Relaxed structures: In0.25Al0.1875Ga0.5625As/Al0.6875Ga0.3125As0.75Sb0.25 on GaAs(001)

Each layer is strained to the substrate's lattice, and an alloy is one quasirandom cell.

A superlattice of the two layers (Al23As42Ga18In7Sb6), relaxed in r2SCAN:
96
Lattice="7.9917 0 0 0 7.9917 0 0 0 35.3098" pbc="T T T"
Ga 0.013 4.023 0.679
Ga 3.99 4.037 0.743
In 0.001 7.976 0.723
In 4.006 7.961 0.752
As 1.974 4.095 2.122
As 6.028 4.009 2.159
As 1.993 7.886 2.334
As 6.01 0.005 2.39
In 1.974 2.055 3.714
Al 6.026 2.061 3.688
Ga 1.969 5.931 3.727
Al 6.022 5.944 3.69
As 4.005 5.881 5.072
As 4.103 2.108 5.153
As 7.982 5.973 5.181
As 7.894 2.003 5.257
Ga 4.012 4.014 6.622
Ga 7.981 4.006 6.633
In 4.013 7.97 6.615
Ga 7.98 7.969 6.646
As 2.003 3.997 8.022
As 5.994 4.002 8.039
As 1.917 0 8.15
As 6.084 7.982 8.173
Ga 1.986 2.048 9.509
Al 6.011 2.045 9.501
Ga 1.984 5.946 9.504
Ga 6.01 5.941 9.493
As 4.008 2.09 10.9
As 7.985 2.113 10.932
As 4.015 5.91 10.877
As 7.975 5.888 10.911
Ga 4.025 4.015 12.406
Ga 7.968 4.014 12.448
In 4.037 7.983 12.424
In 7.957 7.984 12.421
As 2.011 4.085 13.791
As 5.985 3.997 13.925
As 2 7.893 13.971
As 5.998 0.011 14.114
In 2.002 2.043 15.375
Al 5.99 2.042 15.445
Ga 1.999 5.941 15.37
Al 5.99 5.959 15.428
As 0.03 5.965 16.822
As 3.964 5.971 16.83
As 4.061 2.013 16.935
As 7.928 2.017 16.924
Ga 0.054 4.018 18.306
Al 3.913 4.018 18.295
Al 0.089 7.963 18.261
Al 3.909 7.965 18.272
As 1.991 4.002 19.777
As 1.994 7.981 19.794
Sb 6 7.955 19.821
Sb 5.985 4.027 19.856
Al 1.985 2.016 21.208
Al 1.998 5.97 21.235
Al 6.01 1.985 21.432
Al 6.001 6.002 21.509
As 3.935 2.014 22.705
As 0.065 2.017 22.758
As 0.08 5.97 22.787
As 3.924 5.969 22.778
Al 0.121 0.006 24.145
Al 3.877 0.027 24.11
Al 0.019 3.985 24.235
Ga 3.97 3.956 24.207
As 2.016 0.027 25.644
Sb 5.979 0.011 25.638
As 2.007 3.972 25.649
As 5.974 3.967 25.653
Al 2.082 5.997 26.996
Ga 1.999 2 27.094
Ga 5.891 5.901 27.14
Ga 5.989 2.068 27.212
As 0.051 2.007 28.58
As 3.94 2.004 28.574
Sb 0.038 5.993 28.589
As 3.921 5.99 28.576
Al 3.895 0.007 30.005
Al 3.864 3.992 29.981
Al 0.102 0.113 30.115
Ga 0.121 3.905 30.09
Sb 5.966 3.963 31.505
As 2.032 0.024 31.609
Sb 5.964 0.038 31.599
As 2.033 3.976 31.579
Al 2.007 5.972 33.004
Al 2.031 2.026 33.054
Al 5.997 5.954 33.141
Al 5.966 2.046 33.235
As 0.046 2.086 34.509
As 0.031 5.916 34.459
As 3.977 5.906 34.482
As 3.95 2.095 34.581
